Relaxed structures: AlAs0.875P0.125/AlP0.75Sb0.25 on GaAs(001)

Each layer is strained to the substrate's lattice, and an alloy is one quasirandom cell.

A superlattice of the two layers (Al48As21P21Sb6), relaxed in r2SCAN:
96
Lattice="7.9917 0 0 0 7.9917 0 0 0 33.7068" pbc="T T T"
Al 0.028 0.01 0.623
Al 7.946 3.981 0.609
Al 4.051 3.843 0.736
Al 3.971 0.14 0.759
As 1.969 3.963 2.048
As 1.961 0.029 2.123
As 6.031 0.024 2.072
P 6.032 3.959 2.06
Al 6 5.945 3.414
Al 1.959 2.016 3.529
Al 6.04 2.036 3.477
Al 1.997 5.973 3.463
As 4.011 2.008 4.87
As 4.01 5.981 4.856
As 7.983 5.98 4.87
As 7.982 2.008 4.962
Al 0 4.022 6.339
Al 4.001 3.997 6.295
Al 4.005 7.988 6.281
Al 7.988 7.963 6.323
As 2.015 4.011 7.73
As 5.981 4.011 7.729
As 2.015 7.976 7.729
As 5.982 7.976 7.728
Al 2.004 2.005 9.133
Al 5.992 2.002 9.12
Al 2.048 5.986 9.177
Al 5.95 5.99 9.165
As 4.007 2.012 10.546
As 7.984 2.013 10.543
P 4.008 5.98 10.544
As 7.985 5.98 10.541
Al 4.037 4.043 11.947
Al 4.013 7.945 11.886
Al 7.978 7.989 11.93
Al 7.953 4.001 11.99
P 5.98 4.012 13.348
As 2.015 7.979 13.286
As 5.979 7.98 13.344
As 2.014 4.012 13.354
Al 2.028 1.966 14.709
Al 5.969 2.042 14.705
Al 5.991 5.954 14.746
Al 2 6.031 14.752
As 0.009 1.971 16.074
As 3.993 1.976 16.167
As 0.005 6.022 16.166
As 3.99 6.023 16.18
Al 0.121 3.956 17.473
Al 3.864 3.997 17.542
Al 7.977 0.046 17.593
Al 4.015 0.006 17.655
P 1.971 0.033 18.92
P 1.962 3.961 18.939
P 6.029 0.047 19.01
Sb 6.019 3.973 19.008
Al 1.879 6.002 20.19
Al 1.982 1.984 20.324
Al 6.17 6.145 20.423
Al 6.002 1.872 20.548
P 0.08 1.975 21.778
P 3.911 1.968 21.763
P 0.114 6.019 21.774
Sb 3.942 6.007 21.762
Al 0.172 0.005 23.131
Al 0.147 3.991 23.104
Al 3.818 0.136 23.246
Al 3.839 3.845 23.216
Sb 6.015 0.018 24.646
Sb 6.014 3.977 24.645
P 1.963 0.021 24.666
P 1.965 3.974 24.655
Al 1.973 1.979 26.014
Al 1.993 6.014 25.99
Al 6.005 1.998 26.307
Al 5.985 5.993 26.276
P 0.086 1.973 27.458
P 3.903 1.976 27.465
P 0.081 6.019 27.459
P 3.902 6.019 27.463
Al 0.165 3.978 28.712
Al 3.81 3.999 28.745
Al 0.05 0.024 28.825
Al 3.939 0.001 28.853
P 6.014 0.038 30.129
Sb 6.002 3.98 30.149
P 1.973 0.02 30.231
P 1.966 3.97 30.224
Al 1.867 5.989 31.5
Al 1.986 1.993 31.609
Al 6.142 6.155 31.557
Al 5.995 1.861 31.668
P 0.006 1.977 32.978
P 3.984 1.972 32.98
P 0.018 6.012 32.992
Sb 3.992 6.005 32.996
